Relaxed structures: P42/n Zr3Si(110) on P63/mmc Mg(0001)

1 cell of Zr3Si(110) on 10 of Mg(0001), with [001] along [1-100]; the film is strained by +1.0% and +0.2% in the plane and −0.3% along its normal. The learned potential PET-MAD placed the film on the substrate, for up to three pairs of terminations. DFT then relaxed up to 6 Å on each side of the interface, with the rest of the substrate held and the rest of the film rigid, and the same atoms of each slab alone.

The interface (50 Mg, 16 Si and 48 Zr atoms), relaxed in r2SCAN+rVV10:
114
Lattice="0 5.4417 0 -15.7088 0 0 0 0 40.32" pbc="T T F"
Mg -14.138 0.907 6.843
Mg -10.996 0.907 6.843
Mg -7.854 0.907 6.843
Mg -4.713 0.907 6.843
Mg -1.571 0.907 6.843
Mg -12.567 3.628 6.843
Mg -9.425 3.628 6.843
Mg -6.283 3.628 6.843
Mg -3.142 3.628 6.843
Mg 0 3.628 6.843
Mg -12.566 1.813 9.46
Mg -9.424 1.813 9.46
Mg -6.282 1.813 9.46
Mg -3.14 1.813 9.46
Mg 0.001 1.813 9.46
Mg -14.137 4.534 9.46
Mg -10.995 4.534 9.46
Mg -7.853 4.534 9.46
Mg -4.711 4.534 9.46
Mg -1.57 4.534 9.46
Mg -14.138 0.907 12.057
Mg -10.996 0.907 12.057
Mg -7.854 0.907 12.057
Mg -4.713 0.907 12.057
Mg -1.571 0.907 12.057
Mg -12.567 3.628 12.057
Mg -9.425 3.628 12.057
Mg -6.284 3.628 12.057
Mg -3.142 3.628 12.057
Mg 0 3.628 12.057
Mg -15.689 1.789 14.626
Mg -12.604 1.831 14.645
Mg -9.418 1.819 14.574
Mg -6.285 1.838 14.61
Mg -3.141 1.814 14.613
Mg -11.007 4.518 14.577
Mg -7.836 4.545 14.626
Mg -1.58 4.508 14.64
Mg -4.726 4.517 14.659
Mg -14.118 4.562 14.653
Mg -10.969 0.918 17.038
Mg -7.853 0.935 17.143
Mg -1.563 0.949 17.145
Mg -9.446 3.726 17.108
Mg -4.794 0.861 17.156
Mg -15.633 3.598 17.152
Mg -3.231 3.611 17.315
Mg -12.535 3.511 17.35
Mg -6.283 3.628 17.533
Mg -13.995 0.855 17.61
Zr -9.438 1.917 19.546
Zr -1.476 4.486 19.599
Zr -3.334 1.448 19.756
Zr -11.228 4.864 19.753
Zr -0.24 1.793 19.945
Zr -8.121 4.563 19.934
Zr -6.411 1.67 20.001
Zr -14.239 4.395 20.041
Zr -4.743 4.331 20.913
Zr -12.593 1.93 20.972
Si -2.278 2.979 21.719
Si -10.133 3.352 21.727
Si -6.874 0.194 22.296
Zr -1.868 0.293 22.319
Si -14.75 0.611 22.282
Zr -9.72 0.594 22.297
Zr -4.632 1.744 22.737
Zr -7.53 2.998 22.69
Zr -15.391 3.256 22.704
Zr -12.489 4.554 22.759
Zr -13.042 1.719 24.387
Zr -5.183 4.54 24.363
Zr -10.127 2.996 24.454
Zr -2.258 3.278 24.451
Si -10.769 0.221 24.848
Si -2.916 0.613 24.848
Zr -0.126 0.284 24.876
Zr -7.962 0.562 24.877
Si -15.387 2.938 25.506
Si -7.536 3.329 25.507
Zr -5.091 1.942 25.989
Zr -12.953 4.321 25.982
Zr -1.782 1.828 27.18
Zr -9.645 4.462 27.177
Zr -11.263 1.613 27.264
Zr -3.399 4.671 27.264
Zr -14.245 1.602 27.665
Zr -6.387 4.671 27.659
Zr -8.005 1.82 27.754
Zr -0.157 4.452 27.752
Zr -4.696 1.949 28.921
Zr -12.551 4.326 28.917
Si -10.101 2.954 29.448
Si -2.246 3.324 29.453
Si -14.737 0.192 30.092
Zr -9.654 0.288 30.065
Si -6.884 0.642 30.091
Zr -1.799 0.55 30.066
Zr -12.46 1.712 30.517
Zr -15.37 2.965 30.458
Zr -7.515 3.312 30.457
Zr -4.606 4.568 30.514
Zr -5.185 1.767 32.099
Zr -13.045 4.5 32.099
Zr -2.252 3.107 32.232
Zr -10.11 3.164 32.231
Si -2.89 0.319 32.611
Si -10.748 0.508 32.61
Zr -7.941 0.374 32.653
Zr -0.083 0.455 32.657
Si -7.518 3.077 33.207
Si -15.37 3.192 33.212
Zr -13.026 1.851 33.488
Zr -5.176 4.421 33.481

The strained slab of P42/n Zr3Si(110) alone (16 Si and 48 Zr atoms), relaxed in r2SCAN+rVV10:
64
Lattice="0 5.4417 0 -15.7088 0 0 0 0 28" pbc="T T F"
Zr -9.532 1.894 6.973
Zr -1.681 4.387 6.971
Zr -3.411 1.399 7.302
Zr -11.264 4.883 7.304
Zr -0.303 1.729 7.495
Zr -8.155 4.553 7.497
Zr -6.524 1.75 7.614
Zr -14.378 4.534 7.614
Zr -12.597 1.94 8.636
Zr -4.742 4.341 8.635
Si -2.294 2.934 9.214
Si -10.148 3.346 9.216
Si -6.926 0.224 9.843
Zr -1.875 0.249 9.8
Si -14.783 0.617 9.842
Zr -9.729 0.59 9.803
Zr -7.573 3.022 10.228
Zr -15.428 3.261 10.227
Zr -4.652 1.725 10.28
Zr -12.508 4.556 10.278
Zr -13.064 1.727 11.884
Zr -5.206 4.549 11.887
Zr -10.155 2.999 11.976
Zr -2.286 3.281 11.973
Si -10.797 0.224 12.37
Zr -0.154 0.287 12.398
Zr -7.99 0.565 12.399
Si -2.944 0.616 12.37
Si -15.416 2.941 13.028
Si -7.564 3.333 13.029
Zr -5.119 1.946 13.511
Zr -12.981 4.324 13.504
Zr -1.81 1.831 14.703
Zr -9.673 4.465 14.699
Zr -11.291 1.617 14.786
Zr -3.427 4.674 14.786
Zr -14.274 1.605 15.187
Zr -6.415 4.674 15.181
Zr -8.033 1.823 15.276
Zr -0.185 4.455 15.274
Zr -4.724 1.952 16.443
Zr -12.579 4.329 16.439
Si -10.129 2.957 16.97
Si -2.275 3.327 16.974
Si -14.765 0.195 17.614
Zr -9.682 0.291 17.587
Si -6.912 0.645 17.613
Zr -1.827 0.554 17.588
Zr -12.488 1.715 18.039
Zr -15.398 2.968 17.98
Zr -7.543 3.315 17.979
Zr -4.634 4.571 18.036
Zr -5.213 1.77 19.621
Zr -13.073 4.503 19.621
Zr -2.281 3.11 19.754
Zr -10.138 3.167 19.753
Si -2.918 0.322 20.133
Si -10.776 0.512 20.132
Zr -7.969 0.377 20.175
Zr -0.111 0.458 20.18
Si -7.546 3.08 20.729
Si -15.398 3.195 20.734
Zr -13.054 1.854 21.01
Zr -5.205 4.424 21.003

The interface (50 Mg, 16 Si and 48 Zr atoms), relaxed in r2SCAN+rVV10:
114
Lattice="0 5.4417 0 -15.7088 0 0 0 0 40.32" pbc="T T F"
Mg -14.138 0.907 6.91
Mg -10.996 0.907 6.91
Mg -7.854 0.907 6.91
Mg -4.713 0.907 6.91
Mg -1.571 0.907 6.91
Mg -12.567 3.628 6.91
Mg -9.425 3.628 6.91
Mg -6.283 3.628 6.91
Mg -3.142 3.628 6.91
Mg 0 3.628 6.91
Mg -12.566 1.813 9.526
Mg -9.424 1.813 9.526
Mg -6.282 1.813 9.526
Mg -3.14 1.813 9.526
Mg 0.001 1.813 9.526
Mg -14.137 4.534 9.526
Mg -10.995 4.534 9.526
Mg -7.853 4.534 9.526
Mg -4.711 4.534 9.526
Mg -1.57 4.534 9.526
Mg -14.138 0.907 12.123
Mg -10.996 0.907 12.123
Mg -7.854 0.907 12.123
Mg -4.713 0.907 12.123
Mg -1.571 0.907 12.123
Mg -12.567 3.628 12.123
Mg -9.425 3.628 12.123
Mg -6.284 3.628 12.123
Mg -3.142 3.628 12.123
Mg 0 3.628 12.123
Mg -14.274 4.609 14.528
Mg -3.051 1.824 14.61
Mg -6.408 1.886 14.572
Mg -4.687 4.394 14.622
Mg -10.898 4.553 14.621
Mg -12.549 1.693 14.663
Mg -9.441 1.822 14.885
Mg -1.594 4.542 14.868
Mg -15.622 1.889 14.994
Mg -7.761 4.612 14.956
Mg -4.875 0.9 16.69
Mg -12.745 3.746 16.696
Mg -1.685 0.95 17.41
Mg -9.539 3.737 17.413
Mg -11.095 1.115 17.699
Mg -3.238 3.538 17.672
Mg -7.804 0.985 17.876
Mg -15.662 3.698 17.885
Mg -14.075 1.008 18.002
Mg -6.21 3.658 17.99
Zr -4.43 0.821 19.462
Zr -12.286 3.853 19.47
Si -1.989 4.937 19.717
Si -9.851 5.167 19.734
Zr -1.601 2.254 20.277
Zr -9.456 2.408 20.274
Si -6.697 2.179 20.382
Si -14.551 2.489 20.388
Zr -7.278 4.952 20.747
Zr -12.25 1.044 20.771
Zr -4.392 3.626 20.765
Zr -15.131 5.155 20.754
Zr -4.957 1.037 22.436
Zr -12.813 3.631 22.439
Zr -2.056 5.197 22.446
Zr -9.914 4.913 22.453
Si -10.536 2.135 22.848
Si -2.68 2.535 22.848
Zr -15.608 2.182 22.91
Zr -7.755 2.481 22.908
Si -15.185 4.852 23.515
Si -7.331 5.253 23.512
Zr -12.717 0.792 24.015
Zr -4.863 3.875 24.012
Zr -9.422 0.935 25.193
Zr -1.559 3.743 25.196
Zr -3.176 1.144 25.28
Zr -11.04 3.528 25.28
Zr -6.164 1.144 25.675
Zr -14.022 3.517 25.681
Zr -15.643 0.925 25.768
Zr -7.782 3.735 25.77
Zr -12.335 0.806 26.958
Zr -4.471 3.87 26.965
Si -9.893 4.865 27.439
Si -2.038 5.257 27.444
Si -14.509 2.138 28.1
Zr -9.466 2.19 28.068
Si -6.661 2.535 28.096
Zr -1.589 2.468 28.07
Zr -4.382 1.026 28.543
Zr -12.24 3.646 28.547
Zr -15.168 4.912 28.495
Zr -7.302 5.2 28.495
Zr -12.836 1.023 30.209
Zr -4.977 3.639 30.206
Zr -2.043 4.94 30.24
Zr -9.897 5.165 30.239
Si -2.699 2.133 30.621
Si -10.558 2.529 30.621
Zr -7.753 2.147 30.651
Zr -15.601 2.518 30.653
Si -7.332 4.832 31.275
Si -15.19 5.273 31.282
Zr -4.89 0.849 31.847
Zr -12.745 3.81 31.851
Zr -11.051 0.99 32.805
Zr -3.202 3.673 32.804
Zr -1.468 1.034 32.971
Zr -9.32 3.63 32.963
Zr -14.128 1.393 33.226
Zr -6.274 3.268 33.221
Zr -8.007 0.842 33.477
Zr -0.165 3.82 33.475

The strained slab of P42/n Zr3Si(110) alone (16 Si and 48 Zr atoms), relaxed in r2SCAN+rVV10:
64
Lattice="0 5.4417 0 -15.7088 0 0 0 0 28" pbc="T T F"
Zr -4.452 0.881 6.992
Zr -12.307 3.791 6.988
Si -2.092 4.997 7.279
Si -9.947 5.116 7.279
Zr -1.662 2.287 7.828
Zr -9.517 2.385 7.828
Si -6.723 2.201 7.856
Si -14.577 2.47 7.854
Zr -7.329 4.97 8.223
Zr -15.183 5.141 8.222
Zr -12.251 1.017 8.39
Zr -4.395 3.654 8.39
Zr -4.969 1.038 9.969
Zr -12.825 3.634 9.964
Zr -9.925 4.902 10.009
Zr -2.068 5.211 10.008
Si -10.544 2.134 10.396
Zr -15.615 2.18 10.415
Zr -7.761 2.489 10.416
Si -2.687 2.539 10.397
Si -15.193 4.854 11.021
Si -7.34 5.257 11.023
Zr -12.739 0.805 11.561
Zr -4.886 3.862 11.563
Zr -9.434 0.937 12.728
Zr -1.571 3.745 12.731
Zr -3.188 1.146 12.815
Zr -11.052 3.531 12.815
Zr -6.176 1.146 13.21
Zr -14.034 3.519 13.216
Zr -15.655 0.927 13.303
Zr -7.793 3.737 13.304
Zr -12.347 0.808 14.492
Zr -4.483 3.872 14.499
Si -9.905 4.867 14.974
Si -2.05 5.26 14.978
Si -14.521 2.14 15.634
Zr -9.478 2.193 15.602
Si -6.673 2.537 15.63
Zr -1.601 2.47 15.605
Zr -15.18 4.914 16.029
Zr -7.314 5.202 16.029
Zr -4.394 1.029 16.078
Zr -12.252 3.648 16.081
Zr -12.848 1.026 17.743
Zr -4.989 3.641 17.741
Zr -2.055 4.942 17.775
Zr -9.909 5.168 17.773
Zr -7.766 2.149 18.186
Si -2.711 2.136 18.156
Zr -15.613 2.52 18.188
Si -10.57 2.531 18.156
Si -7.344 4.835 18.81
Si -15.202 5.275 18.816
Zr -4.902 0.852 19.381
Zr -12.757 3.812 19.386
Zr -11.063 0.992 20.34
Zr -3.214 3.675 20.338
Zr -1.48 1.036 20.505
Zr -9.332 3.632 20.498
Zr -14.14 1.395 20.761
Zr -6.286 3.27 20.756
Zr -8.019 0.844 21.011
Zr -0.177 3.822 21.01

The interface (50 Mg, 16 Si and 48 Zr atoms), relaxed in r2SCAN+rVV10:
114
Lattice="0 5.4417 0 -15.7088 0 0 0 0 40.32" pbc="T T F"
Mg -14.138 0.907 6.988
Mg -10.996 0.907 6.988
Mg -7.854 0.907 6.988
Mg -4.713 0.907 6.988
Mg -1.571 0.907 6.988
Mg -12.567 3.628 6.988
Mg -9.425 3.628 6.988
Mg -6.283 3.628 6.988
Mg -3.142 3.628 6.988
Mg 0 3.628 6.988
Mg -12.566 1.813 9.605
Mg -9.424 1.813 9.605
Mg -6.282 1.813 9.605
Mg -3.14 1.813 9.605
Mg 0.001 1.813 9.605
Mg -14.137 4.534 9.605
Mg -10.995 4.534 9.605
Mg -7.853 4.534 9.605
Mg -4.711 4.534 9.605
Mg -1.57 4.534 9.605
Mg -14.138 0.907 12.202
Mg -10.996 0.907 12.202
Mg -7.854 0.907 12.202
Mg -4.713 0.907 12.202
Mg -1.571 0.907 12.202
Mg -12.567 3.628 12.202
Mg -9.425 3.628 12.202
Mg -6.284 3.628 12.202
Mg -3.142 3.628 12.202
Mg 0 3.628 12.202
Mg -6.286 1.719 14.737
Mg -14.159 4.606 14.742
Mg -10.962 4.569 14.736
Mg -9.396 1.745 14.811
Mg -3.179 1.832 14.766
Mg -15.695 1.875 14.786
Mg -7.831 4.452 14.755
Mg -4.724 4.452 14.752
Mg -12.501 1.857 14.914
Mg -1.631 4.559 14.887
Mg -4.73 0.714 17.241
Mg -12.59 4.027 17.243
Mg -1.589 1.116 17.288
Mg -9.482 3.575 17.258
Mg -7.798 0.641 17.395
Mg -6.283 3.337 17.374
Mg -15.653 4.024 17.44
Mg -14.104 1.376 17.511
Mg -10.915 1.012 18.128
Mg -3.082 3.659 18.125
Zr -8.217 2.499 19.827
Zr -3.276 0.925 19.936
Zr -0.372 2.15 19.869
Zr -11.127 3.733 19.93
Si -0.969 4.853 19.996
Zr -6.017 4.972 20.009
Zr -13.889 5.09 20.034
Si -8.816 5.24 19.988
Si -5.604 2.211 20.684
Si -13.451 2.414 20.673
Zr -10.963 1.104 21.241
Zr -3.122 3.54 21.242
Zr -7.633 1.012 22.385
Zr -15.476 3.631 22.394
Zr -1.474 0.718 22.55
Zr -9.323 3.917 22.538
Zr -4.454 0.843 22.915
Zr -13.922 0.958 22.945
Zr -6.073 3.678 22.94
Zr -12.3 3.786 22.915
Zr -10.572 1.111 24.204
Zr -2.72 3.527 24.201
Si -0.293 2.127 24.64
Si -8.147 2.519 24.645
Si -4.91 4.841 25.301
Zr -15.575 4.894 25.269
Si -12.77 5.238 25.297
Zr -7.698 5.172 25.271
Zr -2.641 0.908 25.748
Zr -5.569 2.174 25.696
Zr -13.411 2.462 25.696
Zr -10.491 3.73 25.744
Zr -11.077 0.904 27.371
Zr -8.159 2.173 27.424
Zr -0.29 2.454 27.422
Zr -3.217 3.723 27.374
Si -8.801 4.839 27.818
Zr -13.866 4.903 27.846
Zr -5.994 5.181 27.848
Si -0.948 5.232 27.818
Si -13.419 2.115 28.476
Si -5.567 2.506 28.477
Zr -3.132 1.106 28.929
Zr -10.986 3.518 28.924
Zr -15.514 1.006 30.158
Zr -7.657 3.625 30.159
Zr -9.311 0.765 30.289
Zr -1.454 3.862 30.286
Zr -12.239 0.878 30.64
Zr -4.385 3.758 30.637
Zr -6.086 0.972 30.716
Zr -13.942 3.657 30.713
Zr -2.792 1.057 31.899
Zr -10.646 3.57 31.894
Si -8.181 2.147 32.434
Si -0.323 2.487 32.436
Zr -7.777 4.899 32.904
Zr -15.621 5.177 32.898
Si -12.843 4.942 33.071
Si -4.993 5.133 33.072
Zr -13.429 2.238 33.244
Zr -5.579 2.398 33.243
Zr -10.489 0.907 33.338
Zr -2.631 3.733 33.331

The strained slab of P42/n Zr3Si(110) alone (16 Si and 48 Zr atoms), relaxed in r2SCAN+rVV10:
64
Lattice="0 5.4417 0 -15.7088 0 0 0 0 26.88" pbc="T T F"
Zr -3.282 0.879 6.722
Zr -11.136 3.753 6.721
Zr -0.354 2.197 6.785
Zr -8.208 2.434 6.786
Si -0.934 4.911 6.919
Si -8.788 5.162 6.922
Zr -6.032 4.917 7.061
Zr -13.885 5.157 7.058
Si -5.588 2.161 7.545
Si -13.442 2.47 7.544
Zr -10.959 1.102 8.088
Zr -3.105 3.529 8.087
Zr -7.648 0.951 9.289
Zr -15.502 3.681 9.285
Zr -1.514 0.847 9.376
Zr -9.368 3.781 9.375
Zr -4.443 0.771 9.73
Zr -12.296 3.861 9.728
Zr -13.943 1.012 9.834
Zr -6.086 3.618 9.835
Zr -10.593 1.097 11.06
Zr -2.741 3.535 11.058
Si -0.314 2.125 11.519
Si -8.168 2.517 11.524
Zr -15.595 4.892 12.148
Si -4.93 4.839 12.179
Si -12.79 5.236 12.176
Zr -7.719 5.17 12.15
Zr -2.662 0.906 12.626
Zr -5.59 2.172 12.574
Zr -13.431 2.46 12.575
Zr -10.512 3.728 12.623
Zr -11.098 0.902 14.25
Zr -8.18 2.171 14.303
Zr -0.311 2.452 14.301
Zr -3.238 3.721 14.253
Si -8.821 4.837 14.697
Zr -13.887 4.901 14.725
Zr -6.015 5.179 14.726
Si -0.968 5.229 14.697
Si -13.44 2.112 15.355
Si -5.588 2.504 15.356
Zr -3.153 1.104 15.808
Zr -11.006 3.515 15.803
Zr -15.535 1.003 17.037
Zr -7.678 3.623 17.038
Zr -9.331 0.763 17.167
Zr -1.475 3.86 17.165
Zr -12.26 0.876 17.519
Zr -4.406 3.756 17.516
Zr -6.107 0.97 17.595
Zr -13.963 3.654 17.592
Zr -2.812 1.054 18.778
Zr -10.667 3.568 18.773
Si -8.202 2.145 19.312
Si -0.344 2.485 19.314
Zr -7.798 4.897 19.782
Zr -15.642 5.175 19.777
Si -12.863 4.94 19.949
Si -5.014 5.131 19.951
Zr -13.45 2.236 20.122
Zr -5.6 2.396 20.121
Zr -10.509 0.905 20.216
Zr -2.652 3.731 20.21
